Relaxed surfaces of IrCs3Sn12 (Fm-3)

Miller indices refer to the conventional cell with roughly a = 13.5 Å. A slab's termination, or an adsorbate's site, needn't be the most stable one. Unless it was free, the lattice is the bulk crystal's, which may come from another functional.

A (531) slab (15 Cs, 5 Ir and 60 Sn atoms), relaxed in r2SCAN+rVV10 with the first 45 atoms held:
80
Lattice="16.6335 0 0 2.7723 16.4009 0 0 0 30.6957" pbc="T T F"
Cs 11.089 3.749 12.478
Sn 5.942 6.926 12.615
Sn 16.136 7.079 12.698
Sn 6.965 13.283 12.781
Sn 11.189 7.683 13.027
Sn 3.896 13.632 12.971
Sn 7.193 4.175 13.134
Ir 13.861 8.903 13.052
Sn 16.533 10.124 13.077
Sn 4.124 4.523 13.323
Sn 11.586 10.728 13.406
Sn 5.147 10.881 13.489
Cs 16.634 14.058 13.626
Sn 5.773 15.792 14.147
Cs 16.634 2.812 14.2
Sn 13.632 6.232 14.253
Cs 2.772 7.966 14.774
Sn 14.258 11.143 14.911
Sn 7.819 11.296 14.994
Sn 12.509 1.1 15.077
Sn 9.44 1.448 15.266
Sn 2.873 11.9 15.323
Ir 5.545 13.121 15.348
Sn 15.51 8.392 15.429
Sn 8.216 14.341 15.373
Sn 12.441 8.741 15.619
Sn 3.27 14.945 15.702
Sn 13.464 15.098 15.785
Cs 5.545 1.874 15.922
Sn 11.318 3.608 16.442
Cs 8.317 7.029 16.496
Sn 5.316 10.45 16.549
Cs 11.089 12.184 17.07
Sn 5.942 15.361 17.206
Sn 16.136 15.513 17.29
Sn 4.192 5.317 17.373
Ir 11.089 0.937 17.643
Sn 1.123 5.665 17.562
Sn 11.189 16.117 17.618
Sn 13.761 2.158 17.669
Sn 7.193 12.61 17.725
Sn 4.124 12.958 17.914
Sn 8.814 2.762 17.997
Sn 2.375 2.915 18.08
Cs 13.861 6.092 18.217
Sn 6.952 4.638 8.205
Sn 3.842 5.018 8.431
Sn 5.176 2.278 8.974
Sn 5.737 7.19 9.565
Cs 5.495 15.933 10.05
Sn 7.829 2.73 10.433
Sn 15.318 9.048 10.452
Sn 12.258 9.418 10.664
Sn 2.853 3.373 10.791
Ir 5.541 4.544 10.816
Sn 8.2 5.803 10.778
Sn 3.221 6.435 11.124
Cs 8.31 9.758 11.072
Sn 13.501 6.669 11.188
Sn 14.102 11.56 11.83
Sn 5.321 1.925 12.004
Cs 10.835 15.268 12.509
Cs 16.851 10.99 18.093
Sn 2.982 7.844 18.738
Sn 13.615 14.681 18.874
Cs 16.608 0.051 19.542
Sn 11.45 3.175 19.512
Sn 5.12 3.462 19.576
Sn 16.76 3.971 19.924
Ir 2.796 5.213 19.925
Sn 12.693 0.422 20.038
Sn 5.473 6.436 19.969
Sn 9.652 0.799 20.241
Sn 17.125 7.002 20.314
Cs 8.383 16.207 20.31
Cs 5.486 10.274 20.561
Sn 2.607 2.585 21.143
Sn 3.153 7.442 21.8
Sn 4.504 4.734 22.325
Sn 1.389 5.06 22.54

A (531) slab (24 Cs, 8 Ir and 96 Sn atoms), relaxed in r2SCAN+rVV10 with the first 37 atoms held:
128
Lattice="16.6335 0 0 2.7723 16.4009 0 0 0 37.5826" pbc="T T F"
Cs 5.545 1.874 15.922
Sn 11.318 3.608 16.442
Cs 8.317 7.029 16.496
Sn 5.316 10.45 16.549
Cs 11.089 12.184 17.07
Sn 5.942 15.361 17.206
Sn 16.136 15.513 17.29
Sn 4.192 5.317 17.373
Ir 11.089 0.937 17.643
Sn 1.123 5.665 17.562
Sn 11.189 16.117 17.618
Sn 13.761 2.158 17.669
Sn 7.193 12.61 17.725
Sn 4.124 12.958 17.914
Sn 8.814 2.762 17.997
Sn 2.375 2.915 18.08
Cs 13.861 6.092 18.217
Sn 3.001 7.826 18.738
Cs 16.634 11.246 18.791
Sn 13.632 14.667 18.845
Cs 0 0 19.365
Sn 11.486 3.177 19.502
Sn 5.047 3.33 19.585
Sn 12.509 9.535 19.668
Sn 16.734 3.934 19.914
Ir 2.772 5.155 19.939
Sn 9.44 9.883 19.858
Sn 12.738 0.426 20.02
Sn 5.444 6.375 19.964
Sn 9.669 0.775 20.21
Sn 17.131 6.979 20.293
Sn 10.692 7.132 20.376
Cs 5.545 10.309 20.513
Sn 11.318 12.043 21.034
Sn 2.543 2.483 21.14
Cs 8.317 15.464 21.087
Cs 8.317 4.217 21.661
Sn 6.985 4.389 8.237
Sn 3.834 4.713 8.459
Sn 5.265 2.04 9.061
Sn 5.672 6.925 9.527
Cs 5.475 15.749 10.026
Sn 7.911 2.569 10.511
Sn 15.23 9.08 10.472
Sn 12.157 9.446 10.733
Sn 8.19 5.617 10.785
Sn 2.875 3.133 10.869
Ir 5.55 4.335 10.857
Sn 3.141 6.156 11.119
Cs 8.189 9.606 11.115
Sn 13.438 6.72 11.231
Sn 14.017 11.56 11.879
Sn 5.409 1.757 12.096
Cs 11.223 3.704 12.296
Sn 5.865 6.699 12.584
Cs 10.859 15.029 12.558
Sn 16.103 7.103 12.683
Sn 6.961 13.252 12.801
Sn 3.9 13.638 13.017
Sn 11.12 7.705 13.115
Ir 13.789 8.926 13.127
Sn 16.474 10.109 13.083
Sn 7.252 4.031 13.197
Sn 4.116 4.346 13.374
Sn 11.51 10.73 13.479
Sn 5.149 10.863 13.49
Cs 16.618 14.036 13.486
Sn 5.776 15.814 14.141
Sn 13.598 6.271 14.307
Cs 16.971 3.27 14.369
Cs 2.775 7.938 14.647
Sn 14.215 11.139 14.967
Sn 7.834 11.263 14.977
Sn 12.491 1.09 15.089
Sn 9.433 1.473 15.265
Sn 2.854 11.898 15.344
Ir 5.542 13.118 15.343
Sn 8.196 14.313 15.382
Sn 15.48 8.399 15.466
Sn 12.391 8.754 15.694
Sn 3.261 14.947 15.73
Sn 13.473 15.085 15.802
Sn 3.163 7.395 21.783
Sn 13.359 7.57 21.889
Sn 4.187 13.691 21.955
Sn 17.768 14.057 22.116
Sn 8.457 8.183 22.205
Sn 4.425 4.617 22.311
Ir 11.095 9.394 22.305
Sn 13.764 10.613 22.286
Sn 1.366 4.986 22.497
Sn 8.805 11.233 22.618
Sn 2.387 11.302 22.654
Cs 13.858 14.585 22.79
Cs 13.612 2.932 23.033
Sn 2.97 16.189 23.328
Sn 10.869 6.713 23.469
Cs 16.645 8.383 24.041
Sn 11.461 11.659 24.108
Sn 9.783 1.752 24.213
Sn 5.018 11.72 24.208
Sn 6.649 2.012 24.459
Sn 16.759 12.35 24.465
Ir 2.748 13.534 24.542
Sn 12.729 8.907 24.638
Sn 5.391 14.754 24.581
Sn 9.676 9.267 24.828
Sn 17.088 15.383 24.907
Cs 5.764 7.413 24.952
Sn 10.825 15.736 24.984
Cs 2.691 2.317 25.229
Sn 8.467 4.24 25.582
Sn 2.519 10.897 25.781
Cs 8.318 12.843 26.402
Sn 3.08 15.779 26.43
Sn 13.554 16.324 26.41
Ir 8.371 1.619 26.78
Sn 11.032 2.885 26.76
Sn 5.722 0.332 26.851
Sn 4.342 13.037 26.97
Cs 13.922 12.6 27.12
Sn 17.945 13.415 27.142
Sn 5.989 3.351 27.199
Cs 11.063 6.658 27.507
Sn 11.03 15.414 28.035
Sn 8.648 3.857 28.632
Sn 10.105 1.192 29.151
Sn 6.951 1.459 29.42

A (201) slab (12 Cs, 4 Ir and 48 Sn atoms), relaxed in r2SCAN+rVV10 with the first 40 atoms held:
64
Lattice="13.5812 0 0 -6.7906 15.1843 0 0 0 31.3446" pbc="T T F"
Sn -2.506 11.462 12.488
Sn 2.506 11.462 12.488
Sn 0 5.529 12.598
Cs -3.395 7.592 12.635
Cs 3.395 7.592 12.635
Sn 0 9.655 12.673
Sn 2.506 3.723 12.782
Sn 11.075 3.723 12.782
Sn 1.533 0.796 13.033
Sn 12.048 0.796 13.033
Sn 0 12.398 14.044
Ir 0 3.037 14.154
Cs 6.791 3.037 14.154
Sn 6.791 8.86 14.264
Sn -1.533 5.278 15.275
Sn 1.533 5.278 15.275
Sn 2.506 2.351 15.525
Sn 11.075 2.351 15.525
Sn 6.791 11.603 15.635
Sn 0 0.545 15.709
Cs -3.395 13.666 15.672
Cs 3.395 13.666 15.672
Sn -4.285 9.796 15.819
Sn 4.285 9.796 15.819
Sn 5.257 6.869 16.07
Sn 8.324 6.869 16.07
Sn 0 3.288 17.081
Cs 0 9.111 17.191
Ir 6.791 9.111 17.191
Sn 0 14.934 17.301
Sn 5.257 11.352 18.311
Sn 8.324 11.352 18.311
Sn 4.285 8.425 18.562
Sn 9.296 8.425 18.562
Sn 6.791 2.492 18.672
Cs 3.395 4.555 18.709
Cs 10.186 4.555 18.709
Sn 6.791 6.619 18.746
Sn 4.285 0.686 18.856
Sn 9.296 0.686 18.856
Sn 0.06 12.026 8.233
Cs 3.393 1.456 9.511
Sn 0.102 14.763 9.674
Sn -2.458 12.898 9.797
Sn 2.571 12.962 9.806
Sn -1.512 9.97 10.006
Sn 1.555 9.988 10.001
Sn -0.025 2.76 11.223
Ir 0.021 12.211 11.167
Cs 6.598 12.413 11.747
Sn -1.496 14.44 12.283
Sn 1.609 14.465 12.285
Sn -1.609 12.867 19.059
Sn 1.496 12.891 19.061
Cs -6.598 14.919 19.597
Sn 6.815 9.388 20.121
Ir -0.021 15.121 20.178
Sn 5.236 2.159 21.343
Sn 8.303 2.177 21.339
Sn -2.571 14.37 21.538
Sn 2.458 14.433 21.547
Sn -0.102 12.568 21.67
Cs 3.398 10.692 21.834
Sn 6.731 0.122 23.111
